Relaxed structures: P21/c Ba3P14(010) on P63mc ZnO(10-10)

1 cell of Ba3P14(010) on 4 of ZnO(10-10), with [100] along [1-210]; the film is strained by +4.2% and −1.1% in the plane and −0.5% along its normal. The learned potential PET-MAD placed the film on the substrate, for up to three pairs of terminations. DFT then relaxed up to 6 Å on each side of the interface, with the rest of the substrate held and the rest of the film rigid, and the same atoms of each slab alone.

The interface (9 Ba, 64 O, 42 P and 64 Zn atoms), relaxed in r2SCAN+rVV10:
179
Lattice="6.4641 0 0 0 10.4037 0 0 0 56" pbc="T T F"
O 1.613 3.217 7.103
O 4.845 3.217 7.103
O 1.613 8.418 7.103
O 4.845 8.418 7.103
Zn 1.609 5.027 7.427
Zn 4.841 5.027 7.427
Zn 1.609 10.229 7.427
Zn 4.841 10.229 7.427
Zn 3.229 2.608 7.905
Zn 6.461 2.608 7.905
Zn 3.229 7.809 7.905
Zn 6.461 7.809 7.905
O 3.225 0.644 8.032
O 6.457 0.644 8.032
O 3.225 5.846 8.032
O 6.457 5.846 8.032
O 3.231 3.235 9.862
O 6.463 3.235 9.862
Zn 3.231 5.194 9.935
Zn 6.463 5.194 9.935
O 3.231 8.436 9.862
O 6.463 8.436 9.862
Zn 3.231 10.396 9.935
Zn 6.463 10.396 9.935
O 1.615 0.644 10.811
O 4.847 0.644 10.811
Zn 1.615 2.624 10.779
Zn 4.847 2.624 10.779
O 1.615 5.846 10.811
O 4.847 5.846 10.811
Zn 1.615 7.826 10.779
Zn 4.847 7.826 10.779
Zn 1.616 0.002 12.665
Zn 4.848 0.002 12.665
O 1.616 3.228 12.665
O 4.848 3.228 12.665
Zn 1.616 5.204 12.665
Zn 4.848 5.204 12.665
O 1.616 8.43 12.665
O 4.848 8.43 12.665
O 0 0.627 13.598
O 3.232 0.627 13.598
Zn 0 2.603 13.598
Zn 3.232 2.603 13.598
O 0 5.829 13.598
O 3.232 5.829 13.598
Zn 0 7.805 13.598
Zn 3.232 7.805 13.598
Zn 0 0.002 15.464
Zn 3.232 0.002 15.464
O 0 3.228 15.464
O 3.232 3.228 15.464
Zn 0 5.204 15.464
Zn 3.232 5.204 15.464
O 0 8.43 15.464
O 3.232 8.43 15.464
O 1.616 0.627 16.397
O 4.848 0.627 16.397
Zn 1.616 2.603 16.397
Zn 4.848 2.603 16.397
O 1.616 5.829 16.397
O 4.848 5.829 16.397
Zn 1.616 7.805 16.397
Zn 4.848 7.805 16.397
Zn 1.616 0.002 18.263
Zn 4.848 0.002 18.263
O 1.616 3.228 18.263
O 4.848 3.228 18.263
Zn 1.616 5.204 18.263
Zn 4.848 5.204 18.263
O 1.616 8.43 18.263
O 4.848 8.43 18.263
O 0 0.627 19.196
O 3.232 0.627 19.196
Zn 0 2.603 19.196
Zn 3.232 2.603 19.196
O 0 5.829 19.196
O 3.232 5.829 19.196
Zn 0 7.805 19.196
Zn 3.232 7.805 19.196
Zn 0 0.002 21.062
Zn 3.232 0.002 21.062
O 0 3.228 21.062
O 3.232 3.228 21.062
Zn 0 5.204 21.062
Zn 3.232 5.204 21.062
O 0 8.43 21.062
O 3.232 8.43 21.062
O 1.616 0.627 21.995
O 4.848 0.627 21.995
Zn 1.616 2.603 21.995
Zn 4.848 2.603 21.995
O 1.616 5.829 21.995
O 4.848 5.829 21.995
Zn 1.616 7.805 21.995
Zn 4.848 7.805 21.995
Zn 4.865 0.013 23.83
Zn 1.627 10.401 23.82
O 1.558 3.224 23.883
O 4.805 3.221 23.88
Zn 1.622 5.183 23.877
Zn 4.815 5.184 23.873
O 1.62 8.421 23.854
O 4.838 8.424 23.87
O 0.032 0.652 24.713
O 3.227 0.671 24.683
Zn 3.214 7.712 24.715
Zn 0.011 7.756 24.718
Zn 3.184 2.65 24.849
O 6.447 5.795 24.83
Zn 6.406 2.626 24.862
O 3.223 5.766 24.919
Zn 3.426 10.328 26.441
Zn 6.442 10.38 26.523
O 0.014 8.406 26.593
O 3.224 8.371 26.591
O 3.064 3.255 26.727
Zn 6.442 5.183 26.694
O 6.295 3.219 26.771
Zn 3.197 5.217 26.899
O 4.901 0.627 27.329
Zn 4.853 7.675 27.265
O 1.764 0.466 27.459
Zn 1.622 7.862 27.62
Zn 1.47 2.661 27.706
Zn 4.629 2.469 27.782
O 1.528 5.933 27.769
O 4.897 5.86 27.806
P 1.717 9.961 28.836
P 0.225 0.628 29.97
P 3.668 2.118 30.005
P 1.44 2.548 30.031
Ba 0.13 5.747 29.962
P 3.563 10.313 30.031
P 0.492 9.718 31.677
P 2.635 10.089 32.017
P 3.077 5.646 32.447
Ba 5.752 2.307 32.582
P 5.137 5.609 33.102
P 2.099 3.944 33.509
Ba 4.542 8.767 34.24
P 1.889 6.092 34.319
P 3.573 3.016 34.772
P 4.84 4.764 35.158
P 0.093 0.955 35.277
P 3.325 6.153 35.932
P 1.601 9.965 36.05
P 0.379 8.182 36.471
P 5.143 0.881 36.9
Ba 1.219 3.652 36.888
P 5.406 9.168 37.734
P 1.985 0.48 38.009
P 6.425 0.506 38.713
Ba 2.533 7.629 38.827
P 5.12 4.357 38.955
P 3.095 4.38 39.664
P 6.137 6.105 39.92
Ba 3.859 1.217 40.782
P 6.379 3.997 40.786
P 4.692 7.08 41.184
P 3.458 5.309 41.625
P 1.741 9.114 41.728
P 4.965 3.92 42.408
P 0.233 0.1 42.507
P 1.463 1.876 42.944
Ba 0.635 6.402 43.3
P 3.158 9.19 43.369
P 2.936 0.92 44.189
P 6.323 9.625 44.496
P 1.883 9.621 45.184
Ba 5.746 2.49 45.264
P 3.098 5.559 45.42
P 5.178 5.532 45.97
P 2.14 3.905 46.625
Ba 4.334 8.38 46.84
P 1.994 6.005 47.42
P 3.713 2.99 47.729
P 4.978 4.758 48.042
P 3.514 6.151 48.909

The strained slab of P21/c Ba3P14(010) alone (9 Ba and 42 P atoms), relaxed in r2SCAN+rVV10:
51
Lattice="6.4641 0 0 0 10.4037 0 0 0 33.6" pbc="T T F"
P 1.512 9.262 6.723
P 0.036 0.239 7.565
P 1.292 1.99 7.914
P 3.017 9.384 8.238
Ba 0.651 7.042 8.733
P 2.845 1.06 9.057
P 6.264 9.849 9.651
P 1.869 9.803 10.248
Ba 5.693 2.482 10.336
P 3.085 5.739 10.437
P 5.112 5.767 11.121
P 2.065 4.034 11.451
P 1.822 6.167 12.273
Ba 4.357 8.995 12.263
P 3.54 3.112 12.714
P 4.763 4.884 13.118
P 0.017 1.075 13.236
P 3.248 6.272 13.892
P 1.525 10.085 14.009
P 0.302 8.301 14.43
Ba 1.143 3.772 14.848
P 5.067 1.001 14.86
P 5.33 9.288 15.694
P 1.909 0.6 15.968
P 6.348 0.625 16.673
Ba 2.457 7.748 16.787
P 5.043 4.477 16.914
P 3.019 4.5 17.624
P 6.061 6.225 17.879
Ba 3.782 1.336 18.742
P 6.302 4.116 18.745
P 4.615 7.2 19.143
P 3.382 5.428 19.585
P 1.664 9.234 19.688
P 4.888 4.04 20.368
P 0.157 0.22 20.466
P 1.387 1.995 20.903
Ba 0.559 6.522 21.259
P 3.082 9.31 21.329
P 2.86 1.04 22.148
P 6.247 9.745 22.455
P 1.806 9.741 23.144
Ba 5.67 2.609 23.224
P 3.022 5.679 23.379
P 5.102 5.652 23.929
P 2.063 4.025 24.584
Ba 4.258 8.499 24.799
P 1.918 6.124 25.38
P 3.637 3.11 25.689
P 4.901 4.878 26.002
P 3.438 6.271 26.868
